Relaxed point defects in SrNb4O6 (P4/mmm)

Each is one defect in a periodic cell, named by the atoms that it adds and removes. Nearby atoms may have rearranged, and its site needn't be the most stable one. Unless it was free, the lattice is the bulk crystal's, which may come from another functional.

One interstitial He atom (HeNb8O12Sr2), relaxed in r2SCAN with the lattice free:
23
Lattice="-4.1881 -4.1881 0 -8.3761 0 0 20.9403 0 -8.1273" pbc="T T T"
Sr 14.654 -2.099 -7.827
O 6.278 -4.182 -6.207
O 8.361 -2.099 -6.207
O 12.571 -2.099 -6.207
O 14.654 -0.016 -6.207
Nb 8.372 -0.005 -6.087
Nb 12.56 -0.005 -6.087
O 2.089 -2.099 -4.104
Nb 4.184 -2.099 -4.073
O 6.278 -2.099 -4.109
Nb 8.371 -2.099 -4.073
Nb 6.278 -0.006 -4.073
Nb 10.466 -0.004 -4.073
Nb -0.005 -0.005 -2.051
Nb 4.183 -0.005 -2.051
O -2.099 -4.121 -1.96
O -4.121 -2.099 -1.96
O -0.077 -2.099 -1.96
O -2.099 -0.077 -1.96
He 2.089 -2.099 -1.909
Sr -2.099 -2.099 -0.08
O -4.193 -0.005 -0.005
O -0.005 -0.005 -0.005
